Relaxed structures from a DFT study of these cases:
- a Ge dangling bond (backed by two Ge and one O) with added Cl near the interface of SiO2 on Ge(001)
- a Ge dangling bond (backed by two Ge and one O) near the interface of SiO2 on Ge(001)

They can include metastable forms and reference structures, such as a clean host or a free molecule. Learned potentials proposed many of the starting structures, and made any amorphous part.

A periodic cell (Ge96H3O71Si30, charge -1), relaxed in r2SCAN:
200
Lattice="11.3532 0 0 0 11.3532 0 -0.0758 -0.4005 28.642" pbc="T T T"
O 11.338 5.691 0.368
O 5.641 11.213 0.371
Ge 9.825 10.109 0.643
Ge 6.933 6.86 0.803
Ge 10.269 4.373 0.885
Ge 6.692 1.115 1.054
Ge 2 1.842 1.107
Ge 3.643 3.687 1.054
Ge 4.509 10.042 1.055
Ge 1.135 6.787 1.156
Ge 8.427 5.459 2.163
Ge 11.168 8.574 2.162
Ge 0.05 2.735 2.3
Ge 5.653 8.331 2.321
Ge 8.438 11.271 2.277
Ge 5.458 2.724 2.373
Ge 2.706 5.461 2.439
Ge 2.855 11.289 2.379
Ge 9.814 7.017 3.591
Ge 9.895 1.324 3.667
Ge 7.021 4.108 3.67
Ge 4.188 6.936 3.72
Ge 1.328 9.835 3.655
Ge 7.095 9.773 3.725
Ge 4.222 1.267 3.891
Ge 1.318 4.109 3.89
Ge 8.453 2.713 5.101
Ge 5.635 5.538 5.127
Ge 11.218 5.614 5.122
Ge 2.743 8.39 5.088
Ge 8.476 8.36 5.144
Ge 11.295 11.244 5.112
Ge 5.668 11.176 5.189
Ge 2.771 2.689 5.252
Ge 9.831 4.165 6.539
Ge 1.334 6.986 6.55
Ge 4.171 9.78 6.545
Ge 9.893 9.802 6.546
Ge 1.328 1.275 6.6
Ge 7.073 1.283 6.569
Ge 4.22 4.136 6.587
Ge 7.031 6.962 6.556
Ge 5.634 2.701 7.989
Ge 11.268 2.743 7.953
Ge 2.768 5.558 7.967
Ge 8.433 5.553 7.99
Ge 5.597 8.37 7.954
Ge 11.294 8.399 7.997
Ge 2.764 11.206 7.98
Ge 8.477 11.213 7.977
Ge 4.193 1.271 9.392
Ge 9.879 1.313 9.372
Ge 1.352 4.128 9.394
Ge 7.04 4.128 9.418
Ge 4.194 6.967 9.389
Ge 9.862 6.964 9.413
Ge 1.352 9.817 9.424
Ge 7.016 9.793 9.37
Ge 5.615 -0.147 10.806
Ge 11.285 -0.078 10.809
Ge 2.771 2.687 10.812
Ge 8.464 2.692 10.808
Ge 5.601 5.545 10.814
Ge 11.291 5.538 10.823
Ge 2.795 8.397 10.801
Ge 8.423 8.397 10.813
Ge 7.047 1.259 12.214
Ge 4.211 4.092 12.22
Ge 9.89 4.081 12.238
Ge 1.379 6.99 12.197
Ge 7.005 6.972 12.249
Ge 9.815 9.887 12.193
Ge 1.347 1.299 12.282
Ge 4.194 9.806 12.254
Ge 11.295 8.5 13.505
Ge 5.689 2.694 13.63
Ge 2.798 5.533 13.59
Ge 8.412 5.479 13.593
Ge 2.754 -0.158 13.692
Ge 8.444 -0.079 13.727
Ge 11.251 2.655 13.742
Ge 5.571 8.383 13.705
Ge 9.907 6.984 14.791
Ge 4.212 1.294 15.032
Ge 1.319 4.207 15.048
Ge 7.198 3.968 15.117
Ge 4.149 6.939 15.108
Ge 1.323 9.779 15.123
Ge 6.984 9.811 15.128
Ge 9.733 1.392 15.28
Ge 0.362 6.176 16.186
Ge 3.048 3.023 16.278
Ge 5.525 5.267 16.298
Ge 2.224 7.85 16.336
Ge 8.698 8.471 16.252
Ge 5.574 -0.074 16.534
Ge 10.963 10.96 16.483
Ge 9.139 3.425 16.713
O 9.972 9.533 16.831
O 4.201 4.231 16.889
O 6.704 0.985 17.391
O 2.44 2.343 17.817
O 6.443 5.701 17.78
O 10.863 6.084 17.762
O 8.257 7.671 17.76
H 2.509 8.169 17.803
O 4.616 10.483 17.835
O 5.688 8.117 18.122
O 11.286 -0.012 18.208
O 8.425 2.746 18.238
Si 6.919 7.1 18.438
Si 7.086 1.957 18.628
O 1.295 4.543 18.719
Si 5.166 9.414 18.925
O 5.878 2.974 18.961
Si 2.216 3.281 19.104
Si 0.158 5.599 19.153
O 8.938 10.6 19.338
Si 10.544 10.743 19.517
O 3.566 3.903 19.707
O 6.401 9.997 19.765
O 0.821 6.875 19.904
O 11.051 9.253 19.897
O 7.262 1.112 19.998
O 7.25 7.034 20.048
O 4.036 8.923 19.962
Si 5.094 3.728 20.127
O 10.413 4.889 20.091
Si 7.627 10.916 20.219
O 1.555 2.43 20.313
O 5.607 5.207 20.45
O 10.845 0.367 20.776
Si 0.493 8.194 20.778
Si 6.883 5.883 21.134
O 9.549 2.628 21.22
Si 9.582 4.243 21.305
O 8.082 4.812 21.262
Si 3.397 8.411 21.344
O 1.854 8.89 21.324
O 3.377 6.784 21.457
O 5.175 2.971 21.564
O 1.671 4.559 21.827
O 7.878 10.641 21.79
Si 10.447 1.452 21.893
Si 1.613 2.912 21.861
O 11.057 7.684 22.11
Si 2.677 5.697 22.446
O 0.373 2.174 22.568
O 6.483 6.38 22.639
O 4.19 9.078 22.592
O 2.903 2.428 22.689
O 10.313 4.616 22.711
Si 4.271 3.27 22.873
O 9.674 0.689 23.098
O 3.881 4.832 23.119
Si 8.188 0.071 23.167
O 7.173 1.308 23.395
O 1.783 6.583 23.471
O 4.86 0.14 23.559
Si 0.375 7.4 23.562
Si 4.354 10.001 23.911
O 5.08 2.721 24.14
O 8.333 5.354 24.137
Si 5.793 1.278 24.225
Si 9.919 5.148 24.177
Si 7.062 6.322 24.16
O 0.628 8.835 24.25
O 7.973 10.379 24.381
O 10.702 6.533 24.454
O 7.542 7.81 24.537
O 2.914 10.172 24.609
O 5.495 9.383 24.895
Si 7.096 9.242 25.121
Si 1.637 9.492 25.31
O 10.222 4.126 25.4
O 6.132 5.733 25.375
O 6.084 1.013 25.803
O 8.295 2.441 26.063
O 0.809 10.572 26.199
O 2.209 8.311 26.259
Si 9.203 3.686 26.582
H 9.646 7.922 26.632
O 7.497 9.272 26.7
Si 6.872 2.059 26.759
O 6.01 3.449 26.839
Si 6.537 4.988 26.78
O 8.168 4.916 26.925
Si 8.65 8.503 27.559
Si 0.811 10.854 27.8
O 9.947 3.237 27.936
Si 2.444 8.349 27.852
O 1.676 0.838 28.075
O 5.936 5.765 28.077
O 7.203 1.471 28.211
O 3.947 8.809 28.204
H 3.919 3.638 28.26
O 2.079 6.907 28.444
O 10.74 -0.327 28.541
O 1.457 9.502 28.479
O 8.062 7.404 28.567

A periodic cell (Ge96H3O71Si30, charge +1), relaxed in r2SCAN:
200
Lattice="11.3532 0 0 0 11.3532 0 -0.0758 -0.4005 28.642" pbc="T T T"
O 11.338 5.686 0.364
O 5.636 11.21 0.363
Ge 9.832 10.112 0.603
Ge 6.926 6.856 0.794
Ge 10.268 4.368 0.867
Ge 6.697 1.107 1.03
Ge 3.654 3.688 1.031
Ge 4.505 10.034 1.03
Ge 2.006 1.843 1.084
Ge 1.138 6.787 1.132
Ge 11.165 8.574 2.139
Ge 8.429 5.459 2.155
Ge 0.052 2.727 2.285
Ge 5.646 8.324 2.314
Ge 8.443 11.257 2.256
Ge 5.463 2.721 2.356
Ge 2.712 5.458 2.419
Ge 2.852 11.285 2.361
Ge 9.891 1.318 3.641
Ge 9.815 7.02 3.567
Ge 1.324 9.832 3.629
Ge 7.024 4.106 3.65
Ge 4.183 6.934 3.703
Ge 7.092 9.769 3.7
Ge 4.22 1.264 3.864
Ge 1.317 4.111 3.863
Ge 8.455 2.709 5.089
Ge 5.631 5.533 5.115
Ge 11.217 5.615 5.108
Ge 2.739 8.391 5.076
Ge 8.474 8.357 5.132
Ge 11.294 11.242 5.097
Ge 2.771 2.69 5.236
Ge 5.669 11.174 5.174
Ge 7.072 1.28 6.548
Ge 9.834 4.162 6.518
Ge 1.333 6.986 6.529
Ge 7.032 6.956 6.533
Ge 4.173 9.777 6.523
Ge 9.892 9.802 6.522
Ge 1.33 1.273 6.576
Ge 4.219 4.132 6.567
Ge 11.268 2.739 7.944
Ge 5.599 8.367 7.947
Ge 5.633 2.696 7.983
Ge 8.435 5.549 7.981
Ge 2.77 5.558 7.958
Ge 11.293 8.399 7.987
Ge 2.768 11.204 7.97
Ge 8.475 11.209 7.971
Ge 4.192 1.269 9.378
Ge 9.878 1.308 9.355
Ge 1.357 4.125 9.372
Ge 7.039 4.126 9.4
Ge 4.196 6.963 9.373
Ge 9.861 6.968 9.392
Ge 1.353 9.816 9.402
Ge 7.015 9.789 9.355
Ge 5.612 -0.151 10.814
Ge 11.284 -0.082 10.811
Ge 2.768 2.685 10.815
Ge 8.469 2.693 10.81
Ge 5.604 5.541 10.818
Ge 11.3 5.545 10.809
Ge 2.795 8.395 10.8
Ge 8.42 8.39 10.817
Ge 7.053 1.258 12.2
Ge 4.212 4.088 12.211
Ge 9.906 4.093 12.215
Ge 1.382 6.986 12.184
Ge 7 6.969 12.247
Ge 4.187 9.798 12.246
Ge 9.814 9.881 12.18
Ge 1.347 1.291 12.275
Ge 11.292 8.494 13.522
Ge 5.682 2.681 13.649
Ge 2.801 5.531 13.606
Ge 8.423 5.47 13.603
Ge 2.754 -0.155 13.707
Ge 8.442 -0.089 13.741
Ge 11.254 2.67 13.747
Ge 5.574 8.382 13.722
Ge 9.915 6.973 14.801
Ge 4.214 1.278 15.046
Ge 7.23 3.926 15.1
Ge 1.323 4.212 15.057
Ge 4.15 6.938 15.108
Ge 1.328 9.771 15.116
Ge 6.981 9.812 15.133
Ge 9.716 1.414 15.248
Ge 0.361 6.173 16.218
Ge 3.049 3.011 16.305
Ge 5.555 5.249 16.321
Ge 8.691 8.463 16.268
Ge 2.234 7.854 16.371
Ge 10.955 10.978 16.514
Ge 5.575 -0.081 16.564
Ge 9.163 3.446 16.816
O 9.946 9.563 16.802
O 4.229 4.21 16.871
O 6.691 1.01 17.385
O 2.433 2.339 17.829
O 6.489 5.683 17.777
O 10.841 6.062 17.767
O 8.27 7.673 17.775
H 2.531 8.187 17.83
O 4.624 10.453 17.837
O 5.693 8.085 18.12
O 11.278 0.002 18.22
O 8.413 2.732 18.274
Si 6.936 7.088 18.459
Si 7.057 1.952 18.658
O 1.25 4.511 18.721
Si 5.174 9.382 18.936
O 5.867 2.987 18.971
Si 2.205 3.278 19.126
Si 0.135 5.585 19.174
O 8.941 10.622 19.341
Si 10.545 10.747 19.541
O 3.558 3.944 19.665
O 6.422 9.965 19.751
O 0.809 6.869 19.89
O 11.051 9.249 19.876
O 7.221 1.089 20.009
O 4.039 8.897 19.958
Si 5.07 3.75 20.132
O 10.376 4.886 20.095
O 7.272 7.019 20.058
Si 7.625 10.9 20.232
O 1.588 2.415 20.342
O 5.597 5.226 20.438
O 10.86 0.365 20.792
Si 0.488 8.191 20.771
Si 6.877 5.873 21.147
O 9.543 2.613 21.226
Si 9.562 4.228 21.321
O 8.055 4.781 21.272
Si 3.39 8.406 21.349
O 1.85 8.889 21.304
O 3.365 6.781 21.468
O 5.129 2.989 21.56
O 1.671 4.556 21.829
O 7.88 10.624 21.797
Si 10.446 1.446 21.913
Si 1.615 2.909 21.892
O 11.047 7.684 22.097
Si 2.666 5.7 22.464
O 0.365 2.179 22.584
O 6.469 6.374 22.643
O 4.184 9.088 22.584
O 2.892 2.435 22.742
O 10.301 4.615 22.715
Si 4.26 3.282 22.898
O 9.675 0.671 23.108
O 3.87 4.844 23.144
Si 8.188 0.058 23.176
O 7.176 1.3 23.389
O 1.761 6.587 23.475
O 4.855 0.15 23.552
Si 0.355 7.408 23.557
Si 4.343 10.014 23.904
O 5.103 2.733 24.141
O 8.318 5.346 24.142
Si 5.795 1.279 24.218
Si 9.906 5.155 24.179
Si 7.046 6.314 24.166
O 0.609 8.846 24.236
O 10.674 6.55 24.447
O 7.964 10.369 24.39
O 7.52 7.803 24.544
O 2.897 10.188 24.591
O 5.476 9.391 24.894
Si 7.074 9.238 25.119
Si 1.624 9.503 25.29
O 10.221 4.142 25.406
O 6.117 5.721 25.38
O 6.084 1.01 25.798
O 8.289 2.45 26.053
O 2.201 8.321 26.239
O 0.796 10.577 26.191
Si 9.196 3.692 26.575
H 9.611 7.869 26.622
Si 6.872 2.056 26.75
O 7.474 9.259 26.704
Si 6.529 4.98 26.78
O 6.005 3.442 26.86
O 8.161 4.919 26.939
Si 8.633 8.486 27.541
Si 2.441 8.351 27.826
Si 0.816 10.858 27.786
O 9.937 3.229 27.931
O 1.686 0.842 28.06
O 5.93 5.769 28.077
O 7.217 1.46 28.2
H 3.932 3.644 28.239
O 3.949 8.796 28.188
O 2.072 6.909 28.422
O 1.465 9.508 28.469
O 10.756 -0.313 28.552
O 8.057 7.442 28.618

A periodic cell (Ge96H3O71Si30, net moment 1 μB), relaxed in r2SCAN:
200
Lattice="11.3532 0 0 0 11.3532 0 -0.0758 -0.4005 28.642" pbc="T T T"
O 11.338 5.69 0.368
O 5.641 11.212 0.368
Ge 9.83 10.111 0.629
Ge 6.931 6.859 0.801
Ge 10.27 4.372 0.878
Ge 6.696 1.112 1.045
Ge 3.649 3.688 1.045
Ge 4.508 10.039 1.045
Ge 2.004 1.843 1.098
Ge 1.137 6.788 1.146
Ge 8.429 5.46 2.16
Ge 11.169 8.575 2.153
Ge 0.053 2.733 2.294
Ge 5.651 8.329 2.318
Ge 8.441 11.267 2.269
Ge 5.462 2.724 2.365
Ge 2.709 5.46 2.43
Ge 2.855 11.288 2.37
Ge 9.816 7.019 3.581
Ge 1.328 9.835 3.644
Ge 9.895 1.323 3.656
Ge 7.023 4.108 3.662
Ge 4.187 6.936 3.712
Ge 7.095 9.771 3.715
Ge 4.222 1.267 3.879
Ge 1.318 4.111 3.879
Ge 8.455 2.712 5.095
Ge 5.634 5.537 5.121
Ge 11.219 5.615 5.115
Ge 2.743 8.391 5.082
Ge 8.476 8.359 5.138
Ge 11.296 11.245 5.105
Ge 2.772 2.69 5.245
Ge 5.67 11.177 5.181
Ge 9.833 4.165 6.529
Ge 1.334 6.988 6.54
Ge 7.032 6.96 6.545
Ge 4.173 9.78 6.535
Ge 9.893 9.803 6.534
Ge 1.329 1.276 6.589
Ge 7.074 1.283 6.559
Ge 4.221 4.135 6.577
Ge 11.268 2.743 7.948
Ge 5.634 2.7 7.986
Ge 2.77 5.559 7.962
Ge 8.434 5.553 7.985
Ge 5.598 8.37 7.95
Ge 11.294 8.401 7.991
Ge 2.767 11.207 7.975
Ge 8.476 11.212 7.973
Ge 4.193 1.272 9.385
Ge 9.879 1.312 9.363
Ge 1.355 4.128 9.382
Ge 7.04 4.128 9.409
Ge 4.195 6.966 9.381
Ge 9.862 6.968 9.402
Ge 1.353 9.818 9.413
Ge 7.016 9.792 9.363
Ge 5.614 -0.147 10.81
Ge 11.284 -0.078 10.81
Ge 2.769 2.688 10.813
Ge 8.467 2.694 10.808
Ge 5.603 5.544 10.816
Ge 11.296 5.544 10.814
Ge 2.795 8.397 10.801
Ge 8.422 8.395 10.814
Ge 7.05 1.26 12.206
Ge 4.212 4.092 12.215
Ge 9.899 4.089 12.224
Ge 1.381 6.989 12.19
Ge 7.003 6.972 12.248
Ge 4.19 9.803 12.25
Ge 9.815 9.885 12.186
Ge 1.347 1.296 12.278
Ge 11.293 8.498 13.514
Ge 5.684 2.688 13.64
Ge 2.799 5.534 13.598
Ge 8.419 5.476 13.598
Ge 2.754 -0.155 13.7
Ge 8.442 -0.084 13.734
Ge 11.253 2.666 13.743
Ge 5.574 8.384 13.714
Ge 9.912 6.979 14.798
Ge 4.213 1.286 15.04
Ge 7.216 3.945 15.106
Ge 1.321 4.211 15.053
Ge 4.15 6.939 15.107
Ge 1.326 9.775 15.118
Ge 6.982 9.813 15.131
Ge 9.726 1.404 15.26
Ge 0.361 6.175 16.205
Ge 3.049 3.018 16.293
Ge 5.542 5.258 16.311
Ge 8.694 8.468 16.261
Ge 2.229 7.853 16.355
Ge 10.959 10.97 16.5
Ge 5.575 -0.077 16.551
Ge 9.155 3.437 16.768
O 9.957 9.551 16.818
O 4.217 4.219 16.881
O 6.698 1.001 17.385
O 2.437 2.343 17.824
O 6.468 5.692 17.779
O 10.853 6.074 17.767
O 8.262 7.674 17.768
H 2.523 8.18 17.818
O 4.623 10.469 17.84
O 5.688 8.099 18.123
O 11.284 -0.003 18.215
O 8.421 2.738 18.256
Si 6.928 7.094 18.45
Si 7.073 1.955 18.642
O 1.277 4.532 18.72
Si 5.172 9.397 18.933
O 5.876 2.982 18.967
Si 2.212 3.282 19.116
Si 0.149 5.593 19.165
O 8.944 10.613 19.342
Si 10.549 10.747 19.532
O 3.565 3.922 19.689
O 6.419 9.976 19.756
O 0.816 6.874 19.899
O 11.057 9.255 19.887
O 7.241 1.099 20.001
O 4.042 8.914 19.966
Si 5.085 3.739 20.131
O 10.399 4.885 20.094
O 7.262 7.027 20.054
Si 7.629 10.908 20.226
O 1.569 2.426 20.328
O 5.604 5.217 20.445
O 10.856 0.37 20.786
Si 0.493 8.195 20.777
Si 6.882 5.879 21.142
O 9.546 2.621 21.227
Si 9.574 4.236 21.315
O 8.072 4.8 21.267
O 1.855 8.89 21.317
Si 3.396 8.41 21.351
O 3.375 6.783 21.464
O 5.157 2.981 21.564
O 1.673 4.56 21.829
O 7.881 10.635 21.794
Si 10.448 1.451 21.906
Si 1.615 2.913 21.877
O 11.054 7.687 22.105
Si 2.674 5.7 22.457
O 0.371 2.179 22.578
O 6.478 6.378 22.643
O 4.188 9.082 22.595
O 2.9 2.432 22.713
O 10.31 4.618 22.714
Si 4.267 3.277 22.887
O 9.676 0.68 23.105
O 3.877 4.838 23.133
Si 8.19 0.065 23.173
O 7.176 1.305 23.394
O 1.774 6.587 23.474
O 4.86 0.145 23.558
Si 0.367 7.406 23.562
Si 4.35 10.009 23.912
O 5.092 2.727 24.143
O 8.328 5.353 24.14
Si 5.796 1.279 24.224
Si 9.915 5.153 24.18
Si 7.055 6.319 24.165
O 0.621 8.842 24.245
O 7.97 10.374 24.386
O 10.691 6.543 24.452
O 7.531 7.807 24.544
O 2.907 10.183 24.605
O 5.486 9.389 24.9
Si 7.086 9.241 25.124
Si 1.631 9.499 25.303
O 10.223 4.134 25.404
O 6.126 5.726 25.378
O 6.087 1.012 25.803
O 8.294 2.446 26.06
O 0.802 10.575 26.198
O 2.206 8.317 26.252
Si 9.201 3.689 26.581
H 9.634 7.902 26.63
O 7.489 9.269 26.704
Si 6.875 2.058 26.757
Si 6.535 4.984 26.782
O 6.01 3.446 26.852
O 8.166 4.918 26.932
Si 8.644 8.497 27.553
Si 2.444 8.351 27.842
Si 0.814 10.857 27.797
O 9.944 3.235 27.935
O 1.681 0.841 28.07
O 5.935 5.768 28.079
O 7.213 1.465 28.208
O 3.949 8.805 28.198
H 3.926 3.641 28.252
O 2.078 6.909 28.436
O 1.462 9.506 28.477
O 10.748 -0.319 28.551
O 8.061 7.42 28.59

A periodic cell (Ge96H3O71Si30, charge +1), relaxed in r2SCAN:
200
Lattice="11.3532 0 0 0 11.3532 0 -0.0758 -0.4005 28.642" pbc="T T T"
O 11.323 5.685 0.372
O 5.633 11.202 0.371
Ge 9.826 10.11 0.634
Ge 6.922 6.859 0.811
Ge 10.263 4.364 0.891
Ge 6.688 1.102 1.046
Ge 3.641 3.68 1.045
Ge 4.5 10.029 1.048
Ge 1.996 1.838 1.101
Ge 1.13 6.785 1.132
Ge 11.166 8.568 2.148
Ge 8.423 5.455 2.161
Ge 0.047 2.726 2.299
Ge 5.641 8.324 2.325
Ge 8.432 11.261 2.27
Ge 5.454 2.715 2.362
Ge 2.7 5.458 2.421
Ge 2.848 11.28 2.368
Ge 9.814 7.011 3.579
Ge 1.323 9.825 3.644
Ge 9.888 1.313 3.659
Ge 7.015 4.098 3.66
Ge 4.178 6.925 3.714
Ge 7.09 9.764 3.717
Ge 4.217 1.257 3.878
Ge 1.316 4.106 3.877
Ge 8.443 2.699 5.092
Ge 5.626 5.525 5.115
Ge 11.214 5.605 5.108
Ge 8.471 8.348 5.131
Ge 2.733 8.378 5.079
Ge 11.287 11.231 5.099
Ge 2.766 2.679 5.236
Ge 5.663 11.166 5.176
Ge 9.825 4.153 6.519
Ge 7.026 6.949 6.539
Ge 1.327 6.973 6.542
Ge 4.166 9.768 6.529
Ge 9.888 9.787 6.533
Ge 1.323 1.263 6.582
Ge 7.063 1.268 6.563
Ge 4.214 4.121 6.573
Ge 11.257 2.728 7.929
Ge 5.589 8.354 7.936
Ge 5.621 2.685 7.98
Ge 2.765 5.541 7.953
Ge 8.424 5.535 7.969
Ge 11.286 8.386 7.986
Ge 2.757 11.19 7.961
Ge 8.469 11.192 7.964
Ge 9.875 1.294 9.349
Ge 4.178 1.252 9.381
Ge 1.342 4.108 9.37
Ge 7.03 4.116 9.399
Ge 9.851 6.944 9.392
Ge 4.19 6.952 9.373
Ge 1.353 9.801 9.408
Ge 7.007 9.768 9.357
Ge 11.282 -0.093 10.786
Ge 2.74 2.661 10.796
Ge 8.454 2.672 10.777
Ge 5.596 5.531 10.799
Ge 11.293 5.527 10.798
Ge 2.792 8.376 10.786
Ge 8.405 8.357 10.799
Ge 5.598 11.177 10.789
Ge 9.826 9.841 12.146
Ge 7.037 1.243 12.178
Ge 4.173 4.087 12.178
Ge 9.884 4.059 12.197
Ge 1.376 6.971 12.182
Ge 4.187 9.777 12.245
Ge 1.333 1.264 12.287
Ge 6.987 6.948 12.26
Ge 11.296 8.475 13.492
Ge 8.411 -0.162 13.648
Ge 5.608 2.64 13.559
Ge 2.784 5.518 13.583
Ge 8.469 5.482 13.571
Ge 11.274 2.703 13.725
Ge 5.558 8.367 13.721
Ge 2.748 11.158 13.688
Ge 9.93 6.975 14.809
Ge 4.174 1.274 15.033
Ge 7.009 4.08 14.969
Ge 9.898 1.161 15.136
Ge 1.333 4.202 15.076
Ge 4.106 6.938 15.111
Ge 1.354 9.71 15.117
Ge 7.022 9.769 15.138
Ge 0.342 6.135 16.225
Ge 3.029 2.989 16.315
Ge 8.725 8.437 16.286
Ge 8.234 2.463 16.354
Ge 5.449 5.314 16.354
Ge 2.208 7.806 16.387
Ge 5.625 -0.053 16.483
Ge 11.063 10.849 16.552
O 4.231 4.156 16.902
O 9.977 9.507 16.9
O 6.805 1.258 17.199
O 10.776 5.944 17.741
O 6.404 5.708 17.803
O 8.266 7.625 17.77
H 2.525 8.171 17.835
O 2.433 2.322 17.851
O 4.821 10.633 17.925
O 8.431 2.792 18.114
O 5.717 8.158 18.108
O 0.003 -0.02 18.238
Si 6.915 7.101 18.462
Si 7.093 2.052 18.689
O 1.248 4.504 18.733
O 5.911 3.061 19.004
Si 5.248 9.444 18.966
Si 2.214 3.282 19.134
Si 0.104 5.559 19.159
O 8.981 10.715 19.308
O 3.57 3.972 19.641
Si 10.586 10.772 19.56
O 0.762 6.887 19.818
O 6.511 9.917 19.83
O 7.189 1.074 19.933
O 4.071 8.98 19.949
O 11.003 9.26 19.927
O 10.383 4.878 20.131
O 7.251 7.031 20.061
Si 5.06 3.79 20.161
Si 7.685 10.914 20.238
O 1.632 2.429 20.372
O 5.582 5.254 20.5
O 10.885 0.4 20.808
Si 0.485 8.181 20.755
O 9.519 2.616 21.24
Si 6.88 5.902 21.176
O 1.854 8.901 21.236
O 8.051 4.797 21.28
Si 3.401 8.452 21.325
Si 9.556 4.236 21.351
O 3.387 6.824 21.439
O 5.107 2.978 21.556
O 1.703 4.6 21.826
O 7.975 10.704 21.794
Si 10.462 1.477 21.934
Si 1.633 2.955 21.912
O 11.096 7.648 22.097
Si 2.709 5.741 22.453
O 0.368 2.239 22.587
O 4.167 9.134 22.575
O 10.298 4.61 22.741
O 6.497 6.414 22.67
O 2.889 2.483 22.794
Si 4.273 3.307 22.915
O 3.918 4.881 23.12
Si 8.23 0.102 23.207
O 9.718 0.713 23.152
O 7.196 1.327 23.39
O 4.865 0.185 23.541
O 1.825 6.621 23.483
Si 0.402 7.412 23.567
Si 4.344 10.051 23.903
O 5.135 2.763 24.143
Si 5.812 1.301 24.223
Si 9.929 5.166 24.21
O 8.347 5.394 24.162
Si 7.066 6.346 24.199
O 0.637 8.864 24.221
O 7.98 10.392 24.389
O 10.736 6.541 24.46
O 7.529 7.835 24.576
O 2.905 10.223 24.601
O 5.486 9.425 24.88
Si 7.081 9.274 25.139
Si 1.634 9.523 25.297
O 10.226 4.144 25.429
O 6.133 5.735 25.397
O 6.095 1.015 25.796
O 8.295 2.448 26.064
O 2.214 8.338 26.237
O 0.792 10.585 26.193
Si 9.2 3.688 26.6
H 9.6 7.919 26.626
O 7.474 9.312 26.718
Si 6.876 2.058 26.763
Si 6.532 4.981 26.8
O 6.008 3.442 26.855
O 8.164 4.915 26.952
Si 8.622 8.515 27.56
Si 2.435 8.35 27.832
Si 0.805 10.859 27.795
O 9.936 3.22 27.952
O 1.674 0.841 28.072
O 5.924 5.754 28.098
O 7.208 1.455 28.209
O 3.94 8.787 28.205
H 3.92 3.628 28.251
O 2.049 6.904 28.405
O 1.455 9.505 28.468
O 10.741 -0.321 28.553
O 8.028 7.435 28.586
